Relaxed structures from a DFT study of an adatom of O on free-standing monolayer 2H-WTe2

They can include metastable forms and reference structures, such as a clean host or a free molecule. Learned potentials proposed many of the starting structures, and made any amorphous part.

A slab (OTe72W36, charge +2), relaxed in rev-vdW-DF2:
109
Lattice="21.2486 0 0 -10.6243 18.4018 0 0 0 20" pbc="T T F"
Te 10.604 2.058 8.062
Te 14.142 2.055 8.061
Te 17.699 2.05 8.117
Te -1.777 5.125 8.094
Te 5.296 5.093 8.147
Te 8.826 5.121 8.102
Te 12.364 5.129 8.068
Te 15.916 5.127 8.062
Te -3.539 8.191 8.066
Te 0.018 8.165 8.105
Te 3.549 8.157 8.132
Te 7.074 8.184 8.13
Te 10.602 8.199 8.103
Te 14.144 8.19 8.061
Te -5.305 11.235 8.066
Te -1.748 11.236 8.065
Te 1.789 11.235 8.105
Te 5.335 11.251 8.135
Te 8.862 11.271 8.15
Te -7.047 14.311 8.087
Te 0.019 14.297 8.066
Te 3.562 14.305 8.106
Te -5.291 17.35 8.089
Te -1.757 17.378 8.063
Te 1.76 17.372 8.066
Te 5.295 17.378 8.094
Te -0.009 2.021 8.225
Te 3.513 2.003 8.187
Te 7.04 2.039 8.166
Te 1.768 5.064 8.189
Te 12.379 11.286 8.164
Te -3.551 14.319 8.176
Te 7.119 14.338 8.184
Te 10.647 14.359 8.19
Te 8.868 17.397 8.231
Te -8.878 17.394 8.624
W 10.622 0.015 9.883
W 14.133 0.008 9.886
W 8.868 3.073 9.916
W 12.375 3.08 9.882
W 15.897 3.09 9.89
W -0.031 6.14 9.947
W 7.074 6.135 9.947
W 10.607 6.143 9.91
W 14.143 6.146 9.881
W 17.685 6.156 9.885
W -1.765 9.205 9.899
W 1.777 9.198 9.932
W 8.847 9.209 9.948
W 12.399 9.188 9.916
W 15.923 9.193 9.883
W -3.521 12.193 9.903
W -7.01 12.287 9.924
W 0.002 12.266 9.905
W 3.545 12.265 9.933
W 1.77 15.329 9.899
W -1.696 15.358 9.903
W 5.295 15.357 9.948
W -3.517 18.326 9.923
W 17.627 0.006 9.956
W 1.768 3.041 10.05
W 5.247 3.068 9.989
W 19.438 3.13 9.956
W 3.546 6.125 9.972
W 5.307 9.203 9.952
W 7.094 12.275 9.973
W 10.596 12.324 9.991
W -5.37 15.367 9.984
W 3.854 0.043 10.071
W 12.519 15.042 10.073
W 8.866 15.34 10.05
W 20.972 0.163 10.224
Te 7.103 2.029 11.719
Te 10.635 2.048 11.72
Te 14.131 2.061 11.704
Te 17.629 2.091 11.739
Te 8.861 5.111 11.745
Te 12.386 5.116 11.71
Te 15.905 5.134 11.703
Te -3.552 8.189 11.707
Te -0.013 8.198 11.744
Te 10.629 8.173 11.744
Te 14.169 8.167 11.721
Te -5.272 11.187 11.735
Te -1.748 11.23 11.736
Te 1.764 11.249 11.741
Te 12.42 11.235 11.723
Te -3.482 14.279 11.683
Te 0.024 14.301 11.735
Te 3.517 14.315 11.744
Te -1.7 17.374 11.738
Te 1.755 17.384 11.708
Te 5.319 5.12 11.795
Te -1.837 5.182 11.758
Te 1.749 5.155 11.793
Te 3.535 8.188 11.772
Te 7.08 8.18 11.768
Te 5.301 11.247 11.77
Te 8.851 11.237 11.794
Te 7.031 14.309 11.8
Te 5.216 17.402 11.758
O -9.906 17.968 11.806
Te 3.538 2.04 11.892
Te -0.128 2.261 11.903
Te -6.929 14.131 11.905
Te 10.628 14.321 11.891
Te -8.213 17.014 11.939
Te -5.078 17.338 11.902
Te 8.599 17.383 11.897

A slab (OTe72W36, charge +1, net moment 1 μB), relaxed in rev-vdW-DF2:
109
Lattice="21.2486 0 0 -10.6243 18.4018 0 0 0 20" pbc="T T F"
Te 17.698 2.048 8.147
Te 10.601 2.056 8.062
Te 14.143 2.053 8.059
Te -1.778 5.13 8.085
Te 5.293 5.092 8.14
Te 8.825 5.12 8.098
Te 12.365 5.129 8.098
Te 15.917 5.127 8.059
Te -3.54 8.191 8.099
Te 0.017 8.166 8.098
Te 3.547 8.159 8.124
Te 10.602 8.198 8.097
Te 14.144 8.193 8.063
Te -5.303 11.237 8.06
Te -1.752 11.239 8.067
Te 1.787 11.236 8.134
Te 5.331 11.25 8.123
Te 8.86 11.27 8.139
Te -7.056 14.311 8.102
Te 0.015 14.298 8.067
Te 3.561 14.303 8.098
Te -5.298 17.355 8.101
Te -1.759 17.375 8.062
Te 1.762 17.371 8.1
Te 5.294 17.376 8.085
Te -0.015 2.022 8.214
Te 3.511 2.001 8.184
Te 7.038 2.038 8.193
Te 1.767 5.061 8.222
Te 7.075 8.183 8.161
Te 12.377 11.287 8.195
Te -3.554 14.319 8.199
Te 7.128 14.341 8.228
Te 10.646 14.358 8.182
Te 8.868 17.404 8.211
Te -8.888 17.398 8.627
W 10.6 0.022 9.892
W 14.16 0.021 9.893
W 8.885 3.087 9.921
W 12.374 3.055 9.888
W 15.875 3.102 9.894
W 17.684 6.13 9.893
W -0.055 6.157 9.948
W 10.586 6.156 9.914
W 14.166 6.157 9.888
W -1.742 9.217 9.906
W 1.774 9.172 9.936
W 12.391 9.162 9.922
W 15.905 9.212 9.892
W -3.527 12.176 9.912
W -6.983 12.287 9.931
W -0.02 12.279 9.912
W 3.569 12.279 9.936
W 1.772 15.299 9.906
W -1.685 15.366 9.912
W 5.262 15.372 9.949
W -3.51 18.306 9.931
W 5.226 3.083 9.995
W -1.786 3.152 9.955
W 3.572 6.145 9.974
W 7.071 6.105 9.951
W 5.281 9.219 9.953
W 8.874 9.225 9.951
W 7.087 12.23 9.974
W 10.563 12.334 9.995
W -5.379 15.374 9.991
W 7.005 18.37 9.956
W 3.835 0.051 10.075
W 1.763 3.002 10.055
W 12.494 15.054 10.074
W 8.914 15.379 10.056
W 20.969 0.16 10.204
Te 7.1 2.031 11.705
Te 10.632 2.047 11.733
Te 14.133 2.061 11.719
Te 17.637 2.085 11.712
Te 12.386 5.116 11.692
Te 15.906 5.132 11.719
Te -3.551 8.189 11.69
Te 7.079 8.181 11.742
Te 14.167 8.17 11.733
Te -1.75 11.231 11.749
Te 1.766 11.248 11.72
Te 12.415 11.238 11.704
Te -3.487 14.28 11.677
Te 0.022 14.301 11.75
Te 1.758 17.382 11.689
Te 1.75 5.149 11.765
Te 5.317 5.121 11.809
Te 8.859 5.111 11.758
Te -1.833 5.183 11.772
Te -0.012 8.196 11.76
Te 3.534 8.19 11.785
Te 10.627 8.173 11.76
Te -5.272 11.19 11.757
Te 5.298 11.245 11.787
Te 8.847 11.235 11.81
Te 3.52 14.312 11.761
Te 7.043 14.311 11.761
Te -1.703 17.372 11.755
Te 5.221 17.398 11.773
Te 3.537 2.041 11.902
Te -0.129 2.246 11.901
Te -6.944 14.14 11.901
Te 10.625 14.315 11.904
Te -8.246 17.024 11.941
Te -5.093 17.344 11.903
Te 8.618 17.39 11.905
O -9.915 18.006 11.85

A slab (OTe72W36), relaxed in rev-vdW-DF2:
109
Lattice="21.2486 0 0 -10.6243 18.4018 0 0 0 20" pbc="T T F"
Te 7.085 2.047 7.431
Te 10.624 2.047 7.431
Te 0.006 2.072 7.382
Te 17.703 2.072 7.381
Te 1.776 5.122 7.422
Te 5.314 5.114 7.431
Te 12.395 5.114 7.431
Te 15.933 5.121 7.423
Te -3.539 8.183 7.429
Te 0 8.183 7.429
Te 7.084 8.18 7.431
Te 10.626 8.179 7.431
Te -5.308 11.246 7.428
Te 1.768 11.247 7.429
Te 5.308 11.239 7.422
Te 12.401 11.239 7.422
Te -3.538 14.312 7.429
Te -0.001 14.312 7.429
Te 7.064 14.296 7.382
Te 10.645 14.296 7.381
Te -8.828 17.373 7.382
Te -5.301 17.381 7.422
Te 1.762 17.381 7.422
Te 5.288 17.373 7.383
Te 3.535 2.042 7.531
Te 14.175 2.042 7.532
Te -1.769 5.109 7.532
Te 8.855 5.114 7.516
Te 3.541 8.181 7.518
Te 14.168 8.18 7.518
Te -1.77 11.247 7.516
Te 8.855 11.256 7.531
Te -7.086 14.317 7.531
Te 3.546 14.317 7.532
Te -1.77 17.38 7.518
Te 8.854 17.38 7.584
W 0.173 0.101 9.244
W 17.536 0.103 9.244
W 8.856 15.136 9.244
W 7.025 0.035 9.274
W 10.684 0.035 9.275
W 8.854 3.004 9.275
W 19.478 2.956 9.261
W 1.681 3.115 9.267
W 5.374 3.104 9.273
W 12.335 3.104 9.273
W 16.03 3.114 9.267
W 3.541 6.068 9.274
W 14.168 6.068 9.275
W 0.073 6.174 9.272
W 7.028 6.168 9.275
W 10.681 6.168 9.275
W 17.636 6.174 9.272
W -1.77 9.137 9.275
W 8.855 9.132 9.273
W -5.251 9.237 9.275
W 1.712 9.237 9.275
W 5.371 9.238 9.274
W 12.338 9.237 9.274
W 3.545 12.188 9.272
W 14.164 12.188 9.272
W -3.597 12.302 9.275
W 0.057 12.303 9.275
W 6.998 12.325 9.267
W 10.711 12.326 9.266
W -1.77 15.268 9.275
W -5.242 15.38 9.272
W 1.702 15.38 9.272
W 5.41 15.392 9.261
W 12.299 15.392 9.26
W -7.087 18.302 9.267
W 3.548 18.302 9.267
Te 8.854 17.381 10.77
Te 3.53 2.039 11.008
Te 14.179 2.039 11.008
Te -1.769 5.098 11.006
Te 8.854 5.114 11.035
Te 3.542 8.181 11.032
Te 14.168 8.18 11.032
Te -1.77 11.247 11.034
Te 8.855 11.262 11.007
Te -7.095 14.322 11.005
Te 3.556 14.322 11.006
Te -1.77 17.381 11.032
Te -0.001 2.05 11.136
Te 7.082 2.046 11.118
Te 10.627 2.046 11.119
Te 17.71 2.049 11.137
Te 1.773 5.114 11.121
Te 5.312 5.112 11.118
Te 12.397 5.112 11.119
Te 15.937 5.113 11.121
Te -3.539 8.18 11.12
Te 0 8.18 11.12
Te 7.084 8.182 11.118
Te 10.625 8.182 11.118
Te -5.311 11.248 11.12
Te 1.771 11.249 11.119
Te 5.313 11.246 11.121
Te 12.396 11.246 11.121
Te -3.542 14.313 11.12
Te 0.002 14.314 11.12
Te 7.08 14.313 11.135
Te 10.63 14.313 11.136
Te -8.85 17.378 11.135
Te -5.31 17.382 11.121
Te 1.771 17.382 11.122
Te 5.311 17.378 11.135
O 8.855 17.384 12.619

A slab (OTe72W36, charge -1, net moment 1 μB), relaxed in rev-vdW-DF2:
109
Lattice="21.2486 0 0 -10.6243 18.4018 0 0 0 20" pbc="T T F"
Te 10.591 2.053 8.049
Te 12.363 5.13 8.04
Te -5.285 11.247 8.043
Te 12.408 11.246 8.04
Te -3.515 14.296 8.05
Te -8.803 17.33 8.036
Te -5.284 17.365 8.05
Te 7.045 2.052 8.058
Te 1.738 5.07 8.135
Te 5.266 5.109 8.096
Te 8.812 5.127 8.138
Te 15.919 5.149 8.069
Te -3.527 8.178 8.078
Te 0.01 8.161 8.116
Te 7.053 8.198 8.087
Te 10.593 8.201 8.05
Te 14.161 8.202 8.124
Te 1.795 11.253 8.106
Te 5.323 11.279 8.128
Te 0.029 14.304 8.083
Te 10.656 14.326 8.099
Te -1.77 17.367 8.137
Te 1.754 17.376 8.069
Te -0.084 1.979 8.245
Te 3.483 2.007 8.231
Te 14.139 2.05 8.174
Te 17.661 2.058 8.174
Te -1.781 5.1 8.199
Te 3.534 8.178 8.198
Te -1.745 11.242 8.162
Te 8.837 11.298 8.228
Te -7.081 14.315 8.228
Te 7.117 14.381 8.177
Te 5.329 17.419 8.185
Te 3.598 14.35 8.269
Te 8.843 17.434 8.648
W 7.04 0.032 9.896
W 10.656 0.04 9.897
W 8.822 3.014 9.891
W 5.354 3.091 9.928
W 12.292 3.125 9.891
W 15.924 3.182 9.942
W 14.125 6.109 9.885
W 7.001 6.174 9.919
W 10.65 6.182 9.886
W 17.643 6.185 9.934
W -1.77 9.147 9.929
W 8.841 9.134 9.92
W -5.255 9.249 9.896
W 12.33 9.24 9.886
W 14.192 12.138 9.905
W -3.584 12.297 9.907
W 0.067 12.3 9.935
W 10.765 12.305 9.928
W -1.762 15.255 9.906
W -5.179 15.374 9.911
W 1.691 15.394 9.947
W -7.046 18.223 9.935
W 1.662 3.089 10.003
W 19.356 3.076 10.037
W 3.514 6.066 9.957
W 0.034 6.158 9.97
W 1.717 9.244 9.951
W 5.363 9.248 9.953
W 3.545 12.193 9.974
W 6.994 12.362 9.996
W 12.325 15.401 9.989
W 3.462 18.329 9.95
W 8.956 15.065 10.071
W 5.417 15.425 10.057
W -10.215 18.362 10.068
W 17.399 0.203 10.166
Te 14.154 8.198 11.647
Te -7.017 14.272 11.641
Te 3.54 1.995 11.681
Te 7.08 2.042 11.749
Te 10.588 2.063 11.733
Te 14.09 2.084 11.668
Te 8.838 5.118 11.656
Te 12.359 5.136 11.729
Te 3.535 8.179 11.71
Te 10.621 8.179 11.74
Te -1.768 11.25 11.684
Te 8.877 11.251 11.668
Te 3.517 14.323 11.719
Te -1.772 17.375 11.657
Te -0.09 2.011 11.83
Te 1.753 5.104 11.822
Te 5.301 5.102 11.772
Te -1.806 5.183 11.76
Te 15.867 5.199 11.763
Te -3.558 8.204 11.759
Te -0.008 8.192 11.785
Te 7.082 8.176 11.773
Te -5.284 11.235 11.759
Te 1.76 11.249 11.802
Te 5.31 11.244 11.823
Te 12.441 11.196 11.766
Te -3.51 14.294 11.763
Te -0.01 14.312 11.775
Te -5.227 17.358 11.771
Te 1.69 17.399 11.788
O 7.805 18.053 11.811
Te 17.551 2.266 11.9
Te 10.767 14.156 11.898
Te 7.095 14.337 11.908
Te 9.472 17.063 11.915
Te 5.105 17.412 11.911
Te -8.599 17.31 11.964

A slab (OTe72W36, charge -2, net moment 2 μB), relaxed in rev-vdW-DF2:
109
Lattice="21.2486 0 0 -10.6243 18.4018 0 0 0 20" pbc="T T F"
Te 10.584 2.06 8.042
Te 12.36 5.138 8.04
Te -5.278 11.238 8.038
Te 12.42 11.239 8.045
Te -3.517 14.287 8.04
Te 10.697 14.304 8.039
Te -8.808 17.32 8.04
Te -5.292 17.361 8.046
Te 7.037 2.055 8.058
Te 14.135 2.061 8.149
Te 1.737 5.065 8.143
Te 5.264 5.115 8.101
Te 8.807 5.138 8.114
Te 15.922 5.14 8.071
Te -3.522 8.166 8.082
Te 0.012 8.153 8.118
Te 7.055 8.219 8.101
Te 10.591 8.214 8.057
Te 14.169 8.197 8.097
Te -1.745 11.232 8.13
Te 1.8 11.249 8.121
Te 5.335 11.299 8.145
Te 0.021 14.303 8.086
Te -1.784 17.367 8.101
Te 1.739 17.376 8.077
Te 3.473 2 8.216
Te 17.66 2.043 8.175
Te -1.779 5.082 8.186
Te 3.538 8.181 8.176
Te 8.857 11.329 8.218
Te -7.079 14.311 8.222
Te 3.562 14.334 8.189
Te 5.289 17.42 8.177
Te -0.091 1.96 8.258
Te 7.109 14.434 8.262
Te 8.831 17.392 8.664
W 7.049 0.019 9.882
W 10.611 0.035 9.879
W 8.818 3.039 9.878
W 5.331 3.084 9.921
W 12.299 3.122 9.878
W 15.916 3.169 9.939
W 14.129 6.127 9.875
W 7.015 6.173 9.913
W 10.63 6.179 9.877
W 17.659 6.164 9.93
W -5.265 9.236 9.886
W -1.765 9.162 9.92
W 1.735 9.221 9.947
W 8.849 9.177 9.921
W 12.36 9.221 9.879
W 14.207 12.136 9.898
W -3.563 12.28 9.894
W 0.035 12.283 9.923
W 10.792 12.326 9.931
W -1.777 15.277 9.89
W -5.177 15.365 9.9
W 1.721 15.359 9.935
W -7.048 18.229 9.931
W 3.444 18.369 9.942
W 1.67 3.074 10.002
W 19.351 3.077 10.04
W 0.017 6.143 9.968
W 3.513 6.089 9.953
W 5.336 9.248 9.955
W 3.543 12.249 9.971
W 7.026 12.351 10.004
W 5.238 15.44 10.043
W 12.319 15.378 9.99
W 9.108 15.019 10.074
W -10.224 18.34 10.073
W 17.366 0.197 10.163
Te -7.006 14.268 11.634
Te 3.537 1.988 11.689
Te 7.076 2.042 11.725
Te 10.58 2.065 11.71
Te 14.079 2.096 11.676
Te 8.835 5.123 11.661
Te 12.356 5.141 11.707
Te 15.867 5.192 11.749
Te -3.553 8.196 11.739
Te 3.536 8.181 11.728
Te 10.624 8.186 11.723
Te 14.164 8.192 11.657
Te -5.273 11.227 11.744
Te -1.77 11.244 11.693
Te 8.902 11.278 11.689
Te -3.507 14.286 11.746
Te -0.022 14.313 11.743
Te -1.783 17.374 11.661
Te -0.092 1.996 11.823
Te 1.753 5.101 11.809
Te 5.301 5.105 11.757
Te -1.806 5.171 11.771
Te -0.009 8.187 11.772
Te 7.084 8.192 11.757
Te 1.758 11.247 11.773
Te 12.461 11.184 11.753
Te 5.313 11.265 11.812
Te 3.472 14.313 11.777
Te 7.078 14.416 11.825
Te -5.226 17.353 11.755
Te 1.667 17.4 11.752
O 7.784 18.001 11.768
Te 17.545 2.251 11.903
Te 9.466 17.025 11.913
Te 5.054 17.418 11.905
Te 10.821 14.131 11.962
Te -8.597 17.3 11.96
